Relaxed point defects in Pd21Ge8 (I41/a)

Each is one defect in a periodic cell, named by the atoms that it adds and removes. Nearby atoms may have rearranged, and its site needn't be the most stable one. Unless it was free, the lattice is the bulk crystal's, which may come from another functional.

One interstitial B atom (BGe16Pd42), relaxed in r2SCAN with the lattice free:
59
Lattice="0 0 10.062 6.5915 -6.5798 -5.031 6.6364 6.6246 5.031" pbc="T T T"
Pd 6.815 -6.166 -3.618
Pd 5.295 -4.844 -1.49
B 6.602 -3.278 -1.483
Pd 7.797 -3.964 0.125
Pd 5.407 -2.592 0.125
Ge 9.332 -1.94 0.758
Pd 7.834 0.103 0.754
Pd 2.993 0.559 0.991
Pd 10.555 0.415 1.418
Pd 5.54 1.896 1.566
Pd 3.318 -2.108 1.781
Ge 5.374 -0.619 1.758
Ge 8.229 2.079 2.242
Pd 5.879 -4.453 2.269
Pd 7.325 -2.104 2.269
Ge 1.876 1.858 2.763
Ge 11.958 -0.691 3.215
Pd 9.855 -2.079 3.28
Pd 3.917 0.382 3.542
Pd 6.743 0.39 3.691
Pd 6.625 3.324 3.801
Pd 9.435 0.616 3.916
Pd 3.753 3.143 3.912
Pd 9.496 3.505 3.912
Pd 7.961 -4.325 4.113
Pd 5.243 -2.232 4.113
Ge 2.709 -2.054 4.265
Pd 1.179 -0.001 4.309
Ge 5.363 -4.9 4.768
Ge 7.842 -1.657 4.768
Ge 5.322 1.668 5.32
Ge 7.927 4.98 5.32
Pd 12.007 -0.035 5.785
Ge 10.509 2.008 5.789
Pd 3.62 -0.536 6.022
Pd 8.029 2.227 6.019
Pd 5.221 4.421 6.019
Pd 3.687 -3.462 6.198
Pd 9.518 -3.095 6.198
Pd 6.389 -0.391 6.444
Pd 9.286 -0.347 6.449
Pd 6.602 -3.278 6.467
Ge 1.239 0.642 6.788
Pd 3.295 2.132 6.812
Pd 5.866 2.176 7.741
Pd 7.383 4.472 7.741
Ge 4.736 -1.835 7.794
Ge 7.882 0.759 8.246
Pd 9.986 2.147 8.311
Pd 7.909 -1.713 8.572
Pd 2.695 -0.359 8.573
Pd 10.406 -0.548 8.947
Pd 5.434 0.024 9.34
Ge 3.904 2.077 9.296
Pd 7.801 2.646 9.855
Pd 5.448 4.002 9.855
Pd 7.709 4.751 11.628
Ge 5.021 4.569 12.304
Pd 6.507 6.258 13.753

One Pd vacancy (Ge16Pd41), relaxed in r2SCAN:
57
Lattice="0 0 10.0669 6.5713 -6.5713 -5.0335 6.5713 6.5713 5.0335" pbc="T T T"
Pd 6.735 -6.192 -3.651
Ge 8.186 -4.545 -2.22
Pd 5.535 -4.687 -1.517
Pd 7.754 -3.974 0.232
Pd 5.442 -2.559 0.275
Ge 9.23 -2.055 0.666
Pd 7.69 -0.157 0.918
Pd 2.919 0.628 1.16
Pd 10.438 0.375 1.362
Pd 5.492 1.876 1.549
Pd 3.245 -2.086 1.795
Ge 5.336 -0.647 1.825
Ge 8.236 1.993 2.226
Pd 5.906 -4.422 2.273
Pd 9.6 -2.021 3.114
Ge 11.804 -0.621 3.228
Pd 3.954 0.336 3.668
Pd 6.802 0.369 3.665
Pd 6.592 3.292 3.77
Pd 5.338 -2.195 3.927
Pd 9.536 0.651 3.92
Pd 3.698 3.076 3.859
Pd 9.48 3.494 3.872
Pd 7.969 -4.284 4.055
Ge 2.707 -2.043 4.291
Pd 1.232 0.04 4.308
Ge 5.331 -4.912 4.731
Ge 7.785 -1.675 4.748
Ge 5.343 1.677 5.316
Ge 7.832 4.91 5.341
Pd 11.957 -0.04 5.751
Ge 10.493 2.039 5.785
Pd 8 2.222 6.007
Pd 5.146 4.37 6.018
Pd 3.694 -3.464 6.146
Pd 9.447 -3.097 6.181
Pd 3.638 -0.651 6.174
Pd 6.555 -3.29 6.302
Pd 6.372 -0.386 6.406
Pd 9.213 -0.359 6.414
Ge 1.278 0.615 6.808
Pd 3.339 2.085 6.82
Pd 5.878 2.101 7.773
Pd 7.269 4.453 7.808
Ge 4.961 -2.03 7.867
Ge 7.858 0.597 8.318
Pd 9.916 2.1 8.305
Pd 7.643 -1.859 8.539
Pd 2.648 -0.327 8.692
Pd 10.237 -0.645 8.913
Ge 3.87 1.985 9.326
Pd 5.389 -0.038 9.352
Pd 5.3 3.981 9.771
Pd 7.719 2.506 9.885
Pd 7.624 4.692 11.579
Ge 4.968 4.526 12.257
Pd 6.395 6.189 13.729

One Ge vacancy (Ge15Pd42), relaxed in r2SCAN:
57
Lattice="0 0 10.0669 6.5713 -6.5713 -5.0335 6.5713 6.5713 5.0335" pbc="T T T"
Pd 6.756 -6.166 -3.672
Ge 8.226 -4.567 -2.201
Pd 5.478 -4.697 -1.546
Pd 5.42 -2.596 0.234
Pd 7.731 -4.066 0.259
Ge 9.222 -2.066 0.72
Pd 7.763 0.049 0.757
Pd 2.919 0.618 1.081
Pd 10.494 0.354 1.397
Pd 5.481 1.874 1.555
Pd 3.251 -2.092 1.793
Ge 5.299 -0.61 1.782
Ge 8.181 2.078 2.233
Pd 5.875 -4.51 2.268
Pd 7.263 -2.149 2.28
Pd 9.809 -2.091 3.232
Ge 11.888 -0.623 3.251
Pd 3.882 0.342 3.635
Pd 6.746 0.394 3.672
Pd 6.585 3.32 3.769
Pd 9.48 0.651 3.903
Pd 3.7 3.087 3.876
Pd 9.471 3.533 3.885
Pd 7.931 -4.304 4.059
Pd 5.161 -2.231 4.062
Ge 2.645 -1.961 4.341
Pd 1.159 0.038 4.276
Ge 5.329 -4.921 4.716
Ge 7.838 -1.657 4.745
Ge 5.292 1.651 5.332
Ge 7.877 4.992 5.27
Pd 11.962 -0.041 5.747
Ge 10.479 2.012 5.772
Pd 7.99 2.224 5.996
Pd 5.146 4.358 5.999
Pd 3.683 -3.489 6.172
Pd 9.484 -3.102 6.181
Pd 3.69 -0.633 6.175
Pd 6.586 -3.288 6.316
Pd 6.413 -0.391 6.42
Pd 9.238 -0.353 6.431
Pd 3.301 2.037 6.795
Pd 7.281 4.444 7.735
Ge 4.96 -2.035 7.835
Pd 5.87 2.104 7.776
Ge 7.847 0.609 8.313
Pd 9.898 2.083 8.288
Pd 7.653 -1.892 8.571
Pd 2.573 -0.25 8.558
Pd 10.217 -0.645 8.951
Pd 5.34 -0.051 9.332
Ge 3.834 1.999 9.261
Pd 5.395 3.971 9.833
Pd 7.744 2.599 9.855
Pd 7.676 4.799 11.594
Ge 4.98 4.581 12.283
Pd 6.39 6.214 13.684
